Relaxed structures: Pnma LaAsTe(101) on F-43m ZnTe(100)

2 cells of LaAsTe(101) on 6 of ZnTe(100), with [010] along [01-1]; the film is strained by +2.9% and −0.9% in the plane and −0.5% along its normal. The learned potential PET-MAD placed the film on the substrate, for up to three pairs of terminations. DFT then relaxed up to 6 Å on each side of the interface, with the rest of the substrate held and the rest of the film rigid, and the same atoms of each slab alone.

The interface (32 As, 32 La, 68 Te and 36 Zn atoms), relaxed in r2SCAN+rVV10:
168
Lattice="0 8.606 0 -12.909 -4.303 0 0 0 56" pbc="T T F"
Zn -8.609 0.006 6.84
Zn -0.003 0.005 6.84
Zn -4.306 4.308 6.84
Te -8.602 -2.429 6.884
Te -12.907 -1.864 6.888
Te -12.905 1.874 6.884
Te -4.299 1.874 6.884
Te -8.604 2.439 6.888
Te -4.301 6.742 6.888
Zn -10.754 -2.151 8.477
Zn -6.452 -2.149 8.479
Zn -10.755 2.154 8.479
Zn -6.45 2.152 8.477
Zn -2.15 2.154 8.479
Zn -2.147 6.455 8.477
Te -10.744 0 10.015
Te -6.468 0.002 10.015
Te -2.138 0 10.015
Te -10.771 4.304 10.015
Te -6.441 4.303 10.015
Te -2.165 4.304 10.015
Zn -8.606 0 11.54
Zn -4.303 0 11.54
Zn 0 0 11.54
Zn -8.606 4.303 11.54
Zn -4.303 4.303 11.54
Zn 0 4.303 11.54
Te -8.606 -2.151 13.061
Te -8.606 2.151 13.061
Te -4.303 2.152 13.061
Te 0 2.151 13.061
Te -4.303 6.455 13.061
Te 0 6.455 13.061
Zn -10.758 -2.152 14.582
Zn -6.455 -2.151 14.582
Zn -10.758 2.151 14.582
Zn -6.455 2.151 14.582
Zn -2.151 2.151 14.582
Zn -2.151 6.455 14.582
Te -10.758 0 16.104
Te -6.455 0 16.104
Te -2.151 0 16.104
Te -10.758 4.303 16.104
Te -6.455 4.303 16.104
Te -2.151 4.303 16.104
Zn -8.606 0 17.625
Zn -4.303 0 17.625
Zn 0 0 17.625
Zn -8.606 4.303 17.625
Zn -4.303 4.303 17.625
Zn 0 4.303 17.625
Te -8.645 -2.156 19.142
Te -4.16 2.137 19.109
Te -8.646 2.156 19.141
Te -4.16 6.468 19.109
Te -0.038 2.164 19.175
Te -0.038 6.443 19.175
Zn -6.372 2.165 20.481
Zn -6.371 6.434 20.482
Zn -10.803 -2.018 20.661
Zn -10.803 2.023 20.661
Zn -2.102 2.154 20.881
Zn -2.102 6.453 20.88
Te -6.687 -0.004 21.965
Te -6.064 4.299 21.973
Te -10.999 4.306 22.239
Te -11.065 0.003 22.363
Zn -4.294 -0.001 22.408
Te -1.856 0 22.437
Te -2.391 4.304 22.37
Zn -8.469 4.305 22.519
La -10.617 -2.092 24.895
La -10.617 2.107 24.897
Zn -2.181 4.31 24.967
Te -8.222 0.011 25.167
Te -8.267 4.314 25.177
Te -0.807 2.189 25.887
Te -0.807 6.431 25.887
As -4.213 0.013 26.717
As -4.223 4.314 26.677
La -6.778 -2.103 26.935
La -6.777 2.128 26.933
As -11.451 0.004 27.193
As -11.373 4.309 27.245
As -9.981 -2.157 27.85
As -9.98 2.174 27.85
La -1.539 0.005 28.212
As -4.027 2.134 28.29
La -1.537 4.308 28.302
As -4.027 6.487 28.289
Te -7.434 0.014 29.244
Te -7.424 4.316 29.212
La -10.57 0.002 30.256
Te -0.117 2.155 30.303
La -10.57 4.305 30.256
Te -0.117 6.458 30.303
Te -3.483 0.014 31.041
Te -3.483 4.317 31.041
La -5.936 2.169 31.092
La -5.936 6.472 31.092
Te -9.07 -2.127 32.199
Te -9.07 2.176 32.199
As -12.423 -0.028 33.012
La -2.006 2.129 33.037
As -12.423 4.275 33.012
La -2.006 6.432 33.037
As -6.588 -0.055 33.484
As -6.588 4.248 33.484
As -5.166 2.234 34.111
As -5.166 6.537 34.111
As -12.237 -2.114 34.584
La -9.75 0.035 34.561
As -12.237 2.189 34.584
La -9.75 4.338 34.561
Te -2.694 -0.012 35.395
Te -2.694 4.292 35.395
La -5.825 0.002 36.508
La -5.825 4.305 36.508
Te -8.281 -2.148 36.555
Te -8.281 2.155 36.555
Te -11.647 0.014 37.293
La -1.191 2.169 37.343
Te -11.647 4.317 37.293
La -1.191 6.472 37.343
Te -4.325 2.176 38.451
Te -4.325 6.479 38.451
La -10.17 -2.174 39.289
As -7.678 -0.028 39.264
La -10.17 2.129 39.289
As -7.678 4.275 39.264
As -1.843 -0.055 39.736
As -1.843 4.248 39.736
As -0.421 2.234 40.362
As -0.421 6.537 40.362
As -7.492 -2.114 40.835
La -5.005 0.035 40.813
As -7.492 2.189 40.835
La -5.005 4.338 40.813
Te -10.858 -0.011 41.647
Te -10.858 4.292 41.647
La -1.08 0.002 42.76
Te -3.536 2.155 42.806
La -1.08 4.305 42.76
Te -3.536 6.458 42.806
Te -6.903 0.014 43.545
Te -6.903 4.317 43.545
La -9.355 -2.134 43.595
La -9.355 2.169 43.595
Te -12.506 -2.144 44.728
Te -12.506 2.159 44.728
As -2.907 0.002 45.583
La -5.455 2.154 45.64
As -2.907 4.305 45.583
La -5.455 6.457 45.64
As -10.086 0.014 45.872
As -10.086 4.317 45.872
As -8.613 -2.11 46.564
As -8.613 2.193 46.564
La -0.284 0.017 47.077
As -2.778 2.163 47.09
La -0.284 4.32 47.077
As -2.778 6.466 47.09
Te -6.315 -0.001 47.916
Te -6.315 4.301 47.916
La -9.376 0.041 48.65
La -9.376 4.343 48.65
Te -11.718 -2.119 49.153
Te -11.718 2.184 49.153

The strained slab of Pnma LaAsTe(101) alone (32 As, 32 La and 32 Te atoms), relaxed in r2SCAN+rVV10:
96
Lattice="0 8.606 0 -12.909 -4.303 0 0 0 38.4" pbc="T T F"
Te -8.129 0.01 6.978
Te -8.129 4.313 6.978
La -10.457 -2.142 7.403
La -10.456 2.161 7.403
Te -0.597 2.154 8.232
Te -0.597 6.457 8.232
As -4.221 0.01 9.036
As -4.221 4.313 9.036
La -6.748 -2.141 9.117
La -6.748 2.162 9.117
As -11.336 0.009 9.517
As -11.336 4.312 9.517
As -9.844 -2.146 10.219
As -9.844 2.157 10.219
La -1.524 0.003 10.509
La -1.524 4.306 10.509
As -4.065 2.159 10.61
As -4.065 6.462 10.61
Te -7.391 0.01 11.444
Te -7.391 4.313 11.444
La -10.537 -0.001 12.535
La -10.537 4.302 12.535
Te -0.084 2.152 12.582
Te -0.084 6.455 12.582
Te -3.45 0.011 13.32
Te -3.45 4.314 13.32
La -5.903 2.167 13.37
La -5.903 6.47 13.37
Te -9.037 -2.13 14.477
Te -9.037 2.173 14.477
As -12.391 -0.03 15.291
La -1.973 2.127 15.316
As -12.391 4.273 15.291
La -1.973 6.43 15.316
As -6.556 -0.058 15.763
As -6.556 4.245 15.763
As -5.133 2.232 16.389
As -5.133 6.534 16.389
La -9.717 0.032 16.84
La -9.717 4.335 16.84
As -12.204 -2.116 16.862
As -12.204 2.186 16.862
Te -2.661 -0.014 17.674
Te -2.661 4.289 17.674
Te -8.248 -2.151 18.833
La -5.792 -0.001 18.787
Te -8.248 2.152 18.833
La -5.792 4.302 18.787
Te -11.615 0.011 19.572
La -1.159 2.167 19.622
Te -11.615 4.314 19.572
La -1.159 6.47 19.622
Te -4.293 2.173 20.729
Te -4.293 6.476 20.729
As -7.646 -0.03 21.543
As -7.646 4.273 21.543
La -10.137 -2.176 21.568
La -10.137 2.127 21.568
As -1.811 -0.058 22.015
As -1.811 4.245 22.015
As -0.389 2.232 22.641
As -0.389 6.534 22.641
As -7.46 -2.116 23.114
La -4.973 0.032 23.091
As -7.46 2.186 23.114
La -4.973 4.335 23.091
Te -10.825 -0.014 23.926
Te -10.825 4.289 23.926
La -1.047 -0.001 25.038
La -1.047 4.302 25.038
Te -3.503 2.152 25.085
Te -3.503 6.455 25.085
Te -6.87 0.011 25.823
Te -6.87 4.314 25.823
La -9.323 -2.136 25.873
La -9.323 2.167 25.873
Te -12.473 -2.146 27.007
Te -12.473 2.156 27.007
As -2.874 -0.001 27.861
La -5.422 2.151 27.919
As -2.874 4.302 27.861
La -5.422 6.454 27.919
As -10.053 0.011 28.151
As -10.053 4.314 28.151
As -8.58 -2.113 28.843
As -8.58 2.19 28.843
La -0.251 0.014 29.356
As -2.745 2.161 29.368
La -0.251 4.317 29.356
As -2.745 6.464 29.368
Te -6.282 -0.004 30.195
Te -6.282 4.299 30.195
La -9.343 0.038 30.928
La -9.343 4.341 30.928
Te -11.685 -2.122 31.432
Te -11.685 2.182 31.432

The interface (32 As, 32 La, 68 Te and 36 Zn atoms), relaxed in r2SCAN+rVV10:
168
Lattice="0 8.606 0 -12.909 -4.303 0 0 0 60.48" pbc="T T F"
Te -8.601 -2.168 7.911
Te -12.903 2.135 7.911
Te -4.298 2.135 7.911
Zn -10.175 -2.145 9.838
Zn -7.03 -2.142 9.843
Zn -11.333 2.161 9.843
Zn -5.872 2.158 9.838
Zn -2.727 2.161 9.843
Zn -1.569 6.461 9.838
Te -10.756 0.004 11.232
Te -6.455 0.009 11.233
Te -2.15 0.004 11.232
Te -10.758 4.312 11.233
Te -6.453 4.307 11.232
Te -2.152 4.312 11.233
Zn -8.606 0.021 12.772
Zn -4.302 -0.022 12.769
Zn 0 0.021 12.772
Zn -8.605 4.281 12.769
Zn -4.303 4.324 12.772
Zn 0.001 4.281 12.769
Te -8.606 -2.151 14.284
Te -8.606 2.151 14.284
Te -4.303 2.152 14.284
Te 0 2.151 14.284
Te -4.303 6.455 14.284
Te 0 6.455 14.284
Zn -10.758 -2.152 15.805
Zn -6.455 -2.151 15.805
Zn -10.758 2.151 15.805
Zn -6.455 2.151 15.805
Zn -2.151 2.151 15.805
Zn -2.151 6.455 15.805
Te -10.758 0 17.326
Te -6.455 0 17.326
Te -2.151 0 17.326
Te -10.758 4.303 17.326
Te -6.455 4.303 17.326
Te -2.151 4.303 17.326
Zn -8.606 0 18.848
Zn -4.303 0 18.848
Zn 0 0 18.848
Zn -8.606 4.303 18.848
Zn -4.303 4.303 18.848
Zn 0 4.303 18.848
Te -8.606 -2.151 20.369
Te -8.606 2.151 20.369
Te -4.303 2.152 20.369
Te 0 2.151 20.369
Te -4.303 6.455 20.369
Te 0 6.455 20.369
Zn -6.453 2.262 21.755
Zn -10.733 -2.159 21.908
Zn -6.462 -2.076 21.866
Zn -10.775 2.123 21.898
Zn -2.137 6.488 21.931
Zn -2.184 2.196 21.978
Te -6.413 0.169 23.227
Te -6.443 4.327 23.287
Te -10.767 4.275 23.445
Te -10.759 -0.01 23.47
Te -2.219 0.014 23.555
Te -2.219 4.394 23.555
Zn -8.493 0.536 24.734
Zn -8.524 3.759 24.731
Zn -0.021 0.593 24.86
Zn -0.05 3.704 24.869
Zn -4.448 0.217 25.059
Zn -4.489 4.461 25.088
Te -5.855 -1.942 26.017
Te -8.465 2.153 26.692
Te -3.944 2.401 26.667
Te -12.512 -2.162 26.8
La -5.71 0.309 28.367
Te -3.043 6.729 28.391
La -5.74 4.677 28.564
Te -8.738 4.64 29.515
Te -8.593 0.052 29.59
As -12.195 -1.869 30.308
As -12.148 2.404 30.299
La -1.728 0.192 30.392
La -1.762 4.611 30.419
As -6.541 -1.561 30.65
As -6.271 2.467 30.751
As -4.891 0.348 31.3
As -4.851 4.443 31.358
La -9.409 2.411 31.743
La -9.531 -1.947 31.853
As -11.997 0.285 31.884
As -11.993 4.512 31.877
Te -2.381 2.373 32.686
Te -2.424 6.709 32.703
Te -8.002 0.242 33.808
La -5.547 2.393 33.761
Te -8.002 4.545 33.808
La -5.547 6.696 33.761
Te -11.369 -1.899 34.546
Te -11.369 2.404 34.546
La -0.913 0.257 34.597
La -0.913 4.56 34.597
Te -4.047 0.264 35.704
Te -4.047 4.567 35.704
As -7.4 -1.94 36.517
La -9.892 0.217 36.542
As -7.4 2.363 36.517
La -9.892 4.52 36.542
As -1.565 2.335 36.989
As -1.565 6.638 36.989
As -0.143 0.322 37.616
As -0.143 4.625 37.616
As -7.214 0.277 38.089
La -4.727 2.426 38.066
As -7.214 4.58 38.089
La -4.727 6.728 38.066
Te -10.58 -1.924 38.901
Te -10.58 2.379 38.901
La -0.802 2.393 40.013
La -0.802 6.696 40.013
Te -3.257 0.242 40.06
Te -3.257 4.545 40.06
Te -6.624 -1.899 40.798
La -9.077 0.257 40.848
Te -6.624 2.404 40.798
La -9.077 4.56 40.848
Te -12.211 -4.039 41.956
Te -12.211 0.264 41.956
La -5.147 0.217 42.794
As -2.655 2.363 42.769
La -5.147 4.52 42.794
As -2.655 6.666 42.769
As -9.729 -1.968 43.241
As -9.729 2.335 43.241
As -8.307 0.322 43.867
As -8.307 4.625 43.867
La -12.891 -1.877 44.318
As -2.469 0.277 44.34
La -12.891 2.425 44.318
As -2.469 4.58 44.34
Te -5.835 -1.924 45.152
Te -5.835 2.379 45.152
La -8.966 -1.91 46.265
Te -11.422 0.242 46.312
La -8.966 2.393 46.265
Te -11.422 4.545 46.312
Te -1.879 2.404 47.05
Te -1.879 6.707 47.05
La -4.332 0.257 47.1
La -4.332 4.56 47.1
Te -7.483 0.247 48.233
Te -7.483 4.55 48.233
As -10.792 -1.911 49.088
La -0.431 0.241 49.145
As -10.792 2.393 49.088
La -0.431 4.544 49.145
As -5.063 2.405 49.378
As -5.063 6.708 49.378
As -3.59 0.281 50.069
As -3.59 4.584 50.069
La -8.17 -1.896 50.582
As -10.664 0.251 50.595
La -8.17 2.407 50.582
As -10.664 4.554 50.595
Te -1.292 2.389 51.421
Te -1.292 6.692 51.421
La -4.353 2.431 52.155
La -4.353 6.734 52.155
Te -6.695 0.272 52.658
Te -6.695 4.575 52.658
